Relaxed structures from a DFT study of As on C's site in C (Fd-3m)

They can include metastable forms and reference structures, such as a clean host or a free molecule. Learned potentials proposed many of the starting structures, and made any amorphous part.

A periodic cell (AsC255, net moment 1 μB), relaxed in DD-r2SCAN (17.3% exact exchange):
256
Lattice="-7.0916 7.0916 7.0916 7.0916 -7.0916 7.0916 7.0916 7.0916 -7.0916" pbc="T T T"
C 7.09 7.091 -7.089
C 6.204 6.206 -6.203
C 7.095 5.323 -5.317
C 6.215 4.443 -4.431
C 6.203 7.979 -4.435
C 5.314 8.865 -3.552
C 7.097 3.55 -3.545
C 3.555 3.563 -3.536
C 5.322 5.325 -3.546
C 3.544 10.632 -3.545
C 6.216 2.665 -2.653
C 4.437 4.442 -2.655
C 7.98 4.432 -2.662
C 6.202 6.209 -2.664
C 4.421 7.978 -2.67
C 2.671 2.694 -2.624
C 3.555 1.782 -1.756
C 7.097 1.773 -1.768
C 5.322 3.55 -1.769
C 8.867 3.535 -1.784
C 1.777 3.561 -1.758
C 3.545 5.323 -1.77
C 7.09 5.319 -1.777
C 1.771 7.091 -1.772
C 5.3 7.096 -1.791
C 3.539 8.864 -1.776
C 1.768 10.619 -1.754
C 2.662 0.889 -0.88
C 6.215 0.887 -0.876
C 9.75 0.885 -0.886
C 13.295 0.883 -0.884
C 0.889 2.66 -0.884
C 4.437 2.664 -0.877
C 7.98 2.656 -0.886
C 11.526 2.653 -0.89
C 2.658 4.441 -0.877
C 6.207 4.434 -0.884
C 9.751 4.41 -0.908
C 0.887 6.205 -0.886
C 4.427 6.208 -0.888
C 2.656 7.977 -0.886
C 6.169 7.983 -0.921
C 0.885 9.74 -0.876
C 4.422 9.755 -0.892
C 2.655 11.521 -0.881
C 0.883 13.293 -0.88
C 7.047 7.109 -0.057
C 3.545 0.001 0.003
C 7.095 0.001 0.005
C 10.632 -0.001 0.005
C 1.773 1.773 0.002
C 5.322 1.772 0.006
C 8.865 1.77 0.001
C 12.412 1.769 0
C 0.002 3.543 0
C 3.545 3.548 0.005
C 7.09 3.541 0.001
C 10.641 3.535 -0.005
C 1.773 5.323 0.005
C 5.313 5.318 0
C 8.871 5.286 -0.032
C 0.002 7.09 0.001
C 3.542 7.093 0
C 1.771 8.86 0.005
C 5.301 8.874 -0.01
C -0.001 10.633 0.006
C 3.54 10.64 0.001
C 1.771 12.41 0.003
C 2.656 -0.885 0.888
C 6.204 -0.885 0.887
C 9.748 -0.885 0.889
C 0.886 0.886 0.887
C 4.431 0.885 0.889
C 7.979 0.885 0.889
C 11.523 0.885 0.887
C -0.881 2.653 0.886
C 2.658 2.659 0.889
C 6.202 2.654 0.891
C 9.752 2.653 0.885
C 0.887 4.432 0.887
C 4.426 4.43 0.89
C 7.975 4.417 0.89
C -0.881 6.203 0.885
C 2.657 6.207 0.889
C 6.189 6.204 0.886
C 0.887 7.976 0.889
C 4.425 7.98 0.884
C -0.882 9.753 0.891
C 2.657 9.751 0.887
C 0.886 11.524 0.889
C 3.541 -1.769 1.772
C 7.09 -1.771 1.772
C 10.637 -1.77 1.775
C 1.771 0 1.773
C 5.317 -0.001 1.774
C 8.863 -0.001 1.774
C 12.409 0 1.773
C 0.001 1.771 1.771
C 3.54 1.768 1.774
C 7.09 1.769 1.776
C 10.636 1.77 1.772
C -1.763 3.535 1.77
C 1.771 3.546 1.773
C 5.299 3.528 1.778
C 8.862 3.536 1.775
C 0.002 5.319 1.772
C 3.542 5.318 1.775
C 7.047 5.261 1.791
C -1.765 7.093 1.775
C 1.772 7.092 1.774
C 5.309 7.089 1.771
C 0.003 8.865 1.776
C 3.543 8.865 1.772
C 1.773 10.638 1.774
C -1.756 10.655 1.778
C 2.658 -2.659 2.658
C 6.204 -2.658 2.657
C 9.753 -2.654 2.662
C 0.887 -0.884 2.658
C 4.431 -0.887 2.658
C 7.978 -0.886 2.659
C 11.523 -0.884 2.659
C 2.656 0.885 2.658
C 6.203 0.883 2.66
C 9.747 0.885 2.658
C 4.421 2.649 2.66
C 0.885 2.66 2.657
C 7.973 2.651 2.664
C 11.523 2.656 2.656
C -0.884 4.432 2.656
C 2.656 4.432 2.659
C 6.169 4.397 2.664
C 9.746 4.417 2.661
C -2.646 6.209 2.661
C 0.887 6.208 2.658
C 4.425 6.202 2.662
C -0.879 7.982 2.664
C 2.658 7.977 2.659
C 6.2 7.971 2.653
C -2.625 9.786 2.664
C 0.889 9.752 2.66
C 4.429 9.751 2.657
C 7.844 6.035 2.793
C 1.773 -1.773 3.544
C 5.32 -1.774 3.543
C 8.864 -1.771 3.547
C -0.002 0.002 3.542
C 3.544 -0.002 3.544
C 7.093 -0.002 3.544
C 10.632 0.001 3.541
C 1.77 1.774 3.542
C 5.314 1.767 3.547
C 8.861 1.769 3.547
C -0.002 3.55 3.54
C 3.539 3.542 3.546
C -1.769 5.319 3.546
C 1.771 5.323 3.541
C 0.003 7.094 3.547
C 3.543 7.09 3.547
C 1.774 8.862 3.544
C 5.317 8.862 3.543
C 3.545 10.635 3.543
C 7.08 3.527 3.556
C 5.301 5.308 3.555
C 8.846 5.261 3.589
C -3.49 7.109 3.589
C 7.054 7.068 3.582
C -1.755 8.875 3.556
C 4.435 -2.663 4.427
C 7.98 -2.658 4.433
C 2.66 -0.888 4.426
C 6.21 -0.888 4.426
C 9.749 -0.885 4.432
C 0.881 0.89 4.424
C 4.431 0.883 4.429
C 7.976 0.883 4.434
C 6.198 2.648 4.439
C -0.894 2.665 4.421
C 2.654 2.662 4.427
C 9.746 2.654 4.435
C -2.662 4.434 4.43
C 0.885 4.443 4.422
C 4.422 4.426 4.437
C -4.433 6.205 4.447
C -0.882 6.209 4.435
C 2.657 6.206 4.432
C 0.889 7.979 4.434
C 4.429 7.975 4.433
C 2.659 9.745 4.426
C 7.972 4.397 4.468
C 6.169 6.192 4.468
C -2.626 7.983 4.468
C 5.321 -3.55 5.315
C 3.55 -1.778 5.309
C 7.094 -1.774 5.317
C 1.77 0.001 5.31
C 5.329 -0.003 5.308
C -0.011 1.783 5.3
C 3.544 1.773 5.314
C 7.09 1.767 5.323
C -1.778 3.55 5.314
C 5.314 3.541 5.323
C 1.768 3.564 5.301
C -3.547 5.318 5.323
C -0.001 5.325 5.315
C 3.54 5.319 5.322
C 7.081 5.308 5.336
C -5.318 7.089 5.328
C -1.756 7.096 5.337
C 1.773 7.092 5.319
C 5.303 7.086 5.334
C 3.545 8.861 5.317
C 6.21 -2.663 6.202
C 0.884 -0.883 6.191
C 4.453 -0.888 6.184
C 2.655 0.888 6.191
C 6.207 0.883 6.205
C 0.881 2.694 6.171
C 4.429 2.657 6.207
C -0.892 4.442 6.2
C 2.655 4.437 6.203
C 6.2 4.426 6.215
C -2.658 6.208 6.21
C 0.886 6.208 6.206
C 4.422 6.205 6.214
C 1.754 1.816 7.035
C 5.328 -1.778 7.087
C 3.577 -0.008 7.06
C 5.322 1.773 7.093
C -0.01 3.563 7.082
C 3.545 3.55 7.092
C -1.777 5.323 7.092
C 1.771 5.321 7.091
C 5.315 5.319 7.097
C 0.752 1.019 7.809
C 2.763 -0.991 7.874
C 4.453 -2.682 7.977
C 4.446 0.888 7.982
C -0.922 2.694 7.966
C 2.659 2.674 7.978
C -2.669 4.441 7.978
C 0.883 4.438 7.975
C 4.434 4.437 7.982
C -0.037 1.809 8.842
C 3.577 -1.805 8.857
As 1.717 0.055 8.92
C 3.602 1.816 8.883
C -1.789 3.561 8.859
C 1.774 3.555 8.863
C 0.892 2.663 9.745
C 2.828 1.02 9.884
C 0.002 3.546 10.635
C 1.795 1.809 10.674
C 0.892 0.879 11.528
C -0.883 2.655 11.52
C 0.002 1.77 12.411

A periodic cell (AsC255, charge +1), relaxed in r2SCAN:
256
Lattice="-7.1201 7.1201 7.1201 7.1201 -7.1201 7.1201 7.1201 7.1201 -7.1201" pbc="T T T"
C 6.227 6.228 -6.225
C 7.115 5.342 -5.339
C 5.338 7.119 -5.336
C 6.227 4.45 -4.449
C 4.449 6.23 -4.448
C 3.562 3.561 -3.559
C 7.115 3.561 -3.56
C 5.339 5.34 -3.56
C 3.562 7.123 -3.559
C 2.676 2.672 -2.667
C 9.773 2.67 -2.669
C 4.451 4.45 -2.67
C 8.004 4.452 -2.672
C 2.677 6.238 -2.67
C 6.228 6.23 -2.672
C 4.45 8.011 -2.671
C 3.562 1.78 -1.779
C 7.115 1.779 -1.779
C 1.793 3.566 -1.773
C 5.34 3.557 -1.783
C 8.893 3.562 -1.778
C 3.563 5.342 -1.781
C 7.118 5.338 -1.783
C 1.781 7.124 -1.781
C 5.339 7.119 -1.783
C 3.558 8.901 -1.783
C 10.635 1.769 -1.736
C 2.674 0.892 -0.887
C 6.227 0.89 -0.89
C 9.76 0.886 -0.86
C 0.918 2.674 -0.86
C 4.451 2.67 -0.89
C 8.004 2.668 -0.887
C 6.229 4.442 -0.897
C 2.676 4.454 -0.886
C 0.893 6.238 -0.886
C 4.451 6.228 -0.894
C 2.667 8.012 -0.894
C 0.001 -0.002 0.006
C 3.56 0.004 -0.002
C 7.115 0.001 0.002
C 10.673 -0.007 0.015
C 1.794 1.782 0.015
C 5.339 1.78 0
C 8.884 1.778 0.015
C 0.005 3.566 0.015
C 3.563 3.559 0.002
C 7.118 3.556 -0.002
C 1.781 5.342 0.003
C 5.341 5.325 -0.014
C -0.002 7.124 0.002
C 3.557 7.118 -0.005
C 1.764 8.902 -0.014
C 2.665 -0.883 0.887
C 6.227 -0.885 0.888
C 9.785 -0.894 0.898
C 0.891 0.892 0.895
C 4.449 0.892 0.89
C 8.001 0.89 0.898
C 11.567 0.888 0.898
C -0.889 2.672 0.898
C 2.677 2.67 0.898
C 6.228 2.668 0.89
C 9.787 2.668 0.895
C 4.451 4.445 0.888
C 8.013 4.442 0.887
C 0.893 4.454 0.898
C -0.891 6.238 0.898
C 2.67 6.231 0.891
C 6.233 6.201 0.861
C 0.884 8.012 0.888
C 4.449 8.01 0.875
C 2.639 9.794 0.861
C 0.881 11.574 0.887
C 5.35 7.076 1.737
C 3.515 8.911 1.737
C 3.552 -1.766 1.774
C 7.121 -1.774 1.779
C 10.68 -1.782 1.784
C 1.777 0.004 1.781
C 5.338 0.003 1.78
C 8.897 0.001 1.784
C -0.001 1.78 1.784
C 3.562 1.781 1.784
C 7.116 1.779 1.784
C 10.678 1.779 1.784
C -1.781 3.561 1.784
C 1.781 3.559 1.784
C 5.339 3.556 1.78
C 8.901 3.556 1.781
C -0.002 5.342 1.784
C 3.557 5.334 1.779
C 7.125 5.326 1.774
C -1.78 7.123 1.784
C 1.773 7.118 1.779
C -0.005 8.901 1.78
C -1.782 10.677 1.784
C 1.764 10.686 1.774
C 6.229 -2.654 2.67
C 9.794 -2.668 2.673
C 2.639 -2.641 2.667
C 0.881 -0.882 2.671
C 4.447 -0.883 2.668
C 8.011 -0.885 2.673
C -0.892 0.891 2.672
C 2.669 0.892 2.671
C 6.228 0.892 2.672
C 9.789 0.89 2.672
C -2.67 2.669 2.672
C 0.889 2.669 2.672
C 4.45 2.668 2.672
C 8.009 2.668 2.671
C -0.892 4.45 2.672
C 2.667 4.445 2.673
C 6.231 4.443 2.668
C -2.669 6.23 2.671
C 0.884 6.228 2.673
C 4.449 6.214 2.67
C -0.893 8.011 2.672
C 2.653 8.01 2.67
C -2.669 9.789 2.672
C 0.881 9.792 2.668
C 3.515 -3.516 3.55
C 7.163 -3.516 3.571
C 1.764 -1.766 3.558
C 5.339 -1.769 3.56
C 8.914 -1.765 3.563
C -0.004 0.003 3.56
C 3.558 0.003 3.56
C 7.12 0.003 3.561
C -1.781 1.78 3.56
C 1.779 1.78 3.56
C 5.339 1.78 3.56
C 8.899 1.78 3.56
C -3.558 3.557 3.56
C -0.004 3.557 3.561
C 3.558 3.556 3.561
C 7.12 3.556 3.56
C -1.781 5.34 3.56
C 1.764 5.325 3.563
C 5.339 5.329 3.56
C -3.558 7.119 3.56
C -0.005 7.119 3.561
C 3.515 7.076 3.571
C -1.781 8.9 3.56
C 1.768 8.9 3.56
C 2.667 -0.885 4.448
C 0.889 0.89 4.448
C 4.45 0.892 4.449
C 8.009 0.892 4.45
C -0.892 2.669 4.449
C 2.669 2.668 4.45
C 6.228 2.668 4.449
C 9.789 2.67 4.448
C -2.671 4.45 4.448
C 8.011 4.445 4.448
C -4.446 6.228 4.448
C -0.893 6.23 4.45
C -2.669 8.011 4.449
C -0.893 9.789 4.449
C 4.449 -2.654 4.451
C 8.038 -2.641 4.454
C 6.231 -0.883 4.453
C 0.881 4.442 4.45
C 4.447 4.442 4.453
C 2.639 6.201 4.454
C 6.229 6.214 4.451
C 0.881 8.008 4.453
C 6.357 -4.322 4.578
C 4.321 7.882 4.579
C 3.557 -1.774 5.342
C 7.125 -1.766 5.347
C 1.781 0.001 5.337
C 5.339 0.003 5.341
C -0.001 1.779 5.337
C 3.562 1.779 5.337
C 7.116 1.781 5.337
C -1.782 3.561 5.337
C 1.777 3.556 5.339
C 5.338 3.556 5.341
C 8.897 3.559 5.337
C -3.56 5.342 5.337
C -0.005 5.338 5.339
C 3.552 5.326 5.347
C 7.121 5.334 5.342
C -5.335 7.118 5.342
C -1.782 7.123 5.337
C 1.764 7.114 5.347
C 7.163 -5.329 5.384
C 5.35 -3.516 5.384
C 5.328 7.076 5.384
C 6.229 -6.23 6.246
C 4.449 -4.45 6.246
C 2.67 -2.671 6.23
C 0.893 -0.894 6.223
C 4.451 -0.885 6.233
C -0.889 0.888 6.223
C 2.677 0.89 6.223
C 6.228 0.892 6.23
C -2.674 2.672 6.223
C 0.891 2.668 6.226
C 4.449 2.668 6.23
C 8.001 2.67 6.223
C 2.665 4.442 6.234
C 6.227 4.445 6.233
C -4.455 4.454 6.223
C -0.893 4.452 6.226
C -2.671 6.238 6.223
C 0.881 6.226 6.234
C 6.233 -2.641 6.26
C 4.445 6.2 6.26
C 5.339 -5.34 7.131
C 3.557 -3.558 7.126
C 1.781 -1.782 7.118
C 5.341 -1.765 7.135
C 0.005 -0.007 7.106
C 3.563 0.001 7.118
C -1.781 1.78 7.109
C 1.794 1.778 7.106
C 5.339 1.78 7.12
C -3.568 3.566 7.106
C 0.001 3.562 7.115
C 3.56 3.556 7.123
C 7.115 3.559 7.118
C -5.343 5.342 7.118
C 1.777 5.338 7.123
C 5.337 5.325 7.135
C -1.783 5.355 7.106
C 4.451 -2.668 8.015
C 2.676 -0.894 8.007
C 0.918 0.886 7.981
C 4.451 0.89 8.011
C -0.891 2.67 7.995
C 2.674 2.668 8.008
C 6.227 2.669 8.011
C 0.888 4.449 8.011
C 4.449 4.442 8.018
C -2.675 4.479 7.981
C 3.563 -1.782 8.901
C 1.793 -0.007 8.894
C 0.043 1.769 8.857
C 3.562 1.779 8.9
C -1.792 3.604 8.857
C 1.785 3.562 8.899
C -0.763 0.762 9.663
C -2.799 2.798 9.662
C 2.677 -2.678 9.791
C 0.918 -0.92 9.787
C 2.676 0.888 9.788
C 0.905 2.67 9.79
C 1.794 -1.795 10.678
C 0.043 -0.044 10.67
As -1.781 1.78 10.681
C 1.79 1.78 10.681
C 0.905 0.89 11.571
C 0.888 -0.889 13.35

A periodic cell (AsC255, net moment 1 μB), relaxed in r2SCAN:
256
Lattice="-7.1201 7.1201 7.1201 7.1201 -7.1201 7.1201 7.1201 7.1201 -7.1201" pbc="T T T"
C 7.118 7.119 -7.118
C 6.229 6.23 -6.228
C 7.123 5.345 -5.338
C 6.228 8.011 -4.453
C 6.239 4.46 -4.449
C 3.569 3.577 -3.55
C 7.125 3.564 -3.559
C 5.343 5.346 -3.56
C 5.335 8.901 -3.566
C 3.558 10.675 -3.56
C 6.241 2.676 -2.663
C 8.012 4.45 -2.673
C 4.454 4.459 -2.665
C 2.668 6.232 -2.67
C 6.227 6.234 -2.675
C 4.439 8.01 -2.68
C 2.681 2.705 -2.635
C 3.569 1.79 -1.763
C 7.125 1.781 -1.776
C 8.902 3.548 -1.791
C 1.785 3.575 -1.765
C 5.344 3.564 -1.775
C 3.559 5.345 -1.777
C 7.119 5.341 -1.784
C 1.778 7.119 -1.779
C 5.321 7.124 -1.797
C 3.553 8.9 -1.784
C 1.774 10.663 -1.762
C 2.672 0.892 -0.883
C 6.239 0.89 -0.88
C 9.789 0.888 -0.889
C 13.349 0.887 -0.887
C 0.892 2.67 -0.887
C 4.454 2.674 -0.88
C 8.012 2.666 -0.89
C 11.573 2.663 -0.893
C 9.791 4.426 -0.913
C 2.669 4.459 -0.881
C 6.232 4.452 -0.888
C 0.891 6.23 -0.889
C 4.444 6.233 -0.892
C 2.666 8.009 -0.89
C 6.195 8.015 -0.924
C 0.888 9.78 -0.879
C 4.44 9.794 -0.895
C 2.666 11.568 -0.885
C 0.887 13.347 -0.883
C 7.077 7.138 -0.055
C 3.56 0.001 0.003
C 7.123 0.001 0.005
C 10.675 -0.001 0.005
C 1.78 1.78 0.002
C 5.343 1.78 0.006
C 8.901 1.777 0.001
C 12.462 1.776 0
C 10.685 3.549 -0.005
C 0.003 3.557 0
C 3.559 3.563 0.005
C 7.119 3.555 0.001
C 1.78 5.344 0.005
C 5.335 5.34 0.001
C 8.908 5.305 -0.034
C 0.002 7.118 0.001
C 3.556 7.121 0
C 1.778 8.896 0.005
C 5.322 8.91 -0.01
C -0.001 10.676 0.006
C 3.554 10.683 0
C 1.777 12.459 0.003
C 2.667 -0.888 0.892
C 6.229 -0.888 0.891
C 9.787 -0.889 0.892
C 0.89 0.889 0.891
C 4.449 0.889 0.893
C 8.011 0.888 0.893
C 11.569 0.888 0.89
C -0.884 2.663 0.889
C 2.668 2.67 0.892
C 6.227 2.665 0.895
C 9.791 2.663 0.888
C 4.444 4.448 0.894
C 8.008 4.435 0.894
C 0.891 4.45 0.89
C -0.884 6.228 0.888
C 2.668 6.232 0.892
C 6.213 6.23 0.89
C 0.891 8.008 0.893
C 4.443 8.012 0.887
C -0.886 9.792 0.895
C 2.667 9.79 0.891
C 0.89 11.57 0.893
C 3.555 -1.776 1.779
C 7.118 -1.778 1.779
C 10.68 -1.777 1.782
C 1.778 0 1.78
C 5.339 -0.001 1.781
C 8.898 0 1.781
C 12.459 0 1.78
C 0.001 1.778 1.778
C 3.554 1.776 1.782
C 7.118 1.776 1.783
C 10.679 1.777 1.779
C -1.77 3.548 1.777
C 5.321 3.543 1.785
C 1.778 3.56 1.78
C 8.897 3.551 1.782
C 0.002 5.34 1.779
C 3.556 5.339 1.782
C 7.077 5.284 1.799
C -1.772 7.122 1.782
C 1.779 7.121 1.781
C 5.329 7.118 1.779
C 0.003 8.901 1.783
C 3.557 8.901 1.779
C -1.764 10.698 1.785
C 1.78 10.68 1.781
C 2.669 -2.67 2.669
C 6.228 -2.668 2.667
C 9.792 -2.664 2.673
C 0.891 -0.887 2.669
C 4.449 -0.89 2.669
C 8.01 -0.89 2.67
C 11.569 -0.887 2.67
C 2.666 0.888 2.669
C 6.228 0.887 2.671
C 9.786 0.888 2.669
C 0.888 2.671 2.667
C 4.439 2.66 2.671
C 8.005 2.661 2.674
C 11.569 2.666 2.667
C -0.888 4.45 2.667
C 2.666 4.45 2.67
C 6.195 4.416 2.675
C 9.785 4.435 2.672
C -2.656 6.234 2.672
C 0.891 6.233 2.669
C 4.443 6.227 2.673
C -0.882 8.014 2.674
C 2.668 8.009 2.67
C 6.224 8.004 2.665
C -2.637 9.824 2.675
C 0.892 9.791 2.671
C 4.447 9.791 2.667
C 7.877 6.067 2.803
C 7.121 -3.559 3.558
C 1.78 -1.78 3.558
C 5.341 -1.781 3.557
C 8.9 -1.778 3.561
C -0.002 0.002 3.556
C 3.559 -0.002 3.558
C 7.121 -0.002 3.558
C 10.674 0.001 3.556
C 1.777 1.781 3.556
C 5.335 1.774 3.561
C 8.897 1.776 3.561
C 7.109 3.541 3.571
C -0.002 3.564 3.554
C 3.553 3.556 3.56
C -1.777 5.341 3.561
C 1.778 5.345 3.556
C 5.322 5.33 3.57
C 8.881 5.284 3.603
C -3.505 7.138 3.603
C 0.003 7.122 3.561
C 3.557 7.119 3.561
C 7.082 7.099 3.597
C -1.763 8.91 3.571
C 1.781 8.898 3.558
C 5.337 8.898 3.558
C 3.56 10.677 3.557
C 4.453 -2.674 4.444
C 2.671 -0.892 4.444
C 6.236 -0.891 4.444
C 0.885 0.894 4.442
C 4.449 0.887 4.447
C -0.897 2.676 4.439
C 2.665 2.672 4.445
C -2.673 4.452 4.448
C 0.888 4.46 4.44
C 2.67 9.783 4.444
C 8.012 -2.668 4.451
C 8.008 0.887 4.451
C 6.223 2.658 4.457
C 9.785 2.665 4.453
C 4.44 4.444 4.455
C 8.004 4.416 4.485
C -4.451 6.23 4.466
C -0.886 6.234 4.453
C 2.667 6.23 4.45
C 6.194 6.218 4.485
C -2.637 8.015 4.485
C 0.892 8.011 4.451
C 4.447 8.007 4.451
C 7.121 -5.343 5.342
C 5.343 -3.564 5.337
C 3.565 -1.786 5.329
C 7.123 -1.781 5.338
C 1.777 0.002 5.331
C 5.35 -0.004 5.329
C -0.011 1.79 5.322
C 3.558 1.78 5.336
C 7.118 1.774 5.345
C -1.785 3.564 5.336
C 1.774 3.578 5.323
C 5.335 3.555 5.345
C -3.561 5.34 5.345
C -0.001 5.346 5.337
C 3.554 5.34 5.343
C -5.339 7.118 5.35
C 1.78 7.12 5.341
C 3.56 8.896 5.338
C 7.109 5.33 5.357
C -1.764 7.125 5.358
C 5.324 7.114 5.355
C 6.236 -2.674 6.227
C 0.888 -0.886 6.216
C 4.472 -0.892 6.207
C 2.665 0.891 6.216
C 6.232 0.887 6.23
C 0.884 2.704 6.197
C 4.447 2.667 6.232
C 6.224 4.444 6.24
C -0.896 4.459 6.225
C 2.666 4.455 6.228
C -2.669 6.233 6.235
C 0.89 6.233 6.23
C 4.44 6.23 6.239
C 5.35 -1.786 7.115
C 3.594 -0.009 7.086
C 1.76 1.822 7.065
C 5.343 1.78 7.121
C -0.011 3.577 7.11
C 3.559 3.564 7.121
C -1.784 5.345 7.121
C 1.777 5.343 7.12
C 5.336 5.34 7.125
C 0.757 1.022 7.848
C 2.779 -1 7.9
C 4.472 -2.694 8.008
C 4.464 0.891 8.014
C -0.926 2.705 7.998
C 2.669 2.686 8.01
C -2.68 4.459 8.01
C 0.887 4.456 8.007
C 4.451 4.455 8.014
C 3.594 -1.815 8.891
As 1.734 0.044 8.945
C -0.038 1.817 8.88
C 3.615 1.822 8.919
C -1.796 3.575 8.895
C 1.781 3.569 8.899
C 0.895 2.675 9.785
C 2.832 1.022 9.923
C 1.8 1.817 10.717
C 0.895 0.884 11.575
C -0.887 2.666 11.567
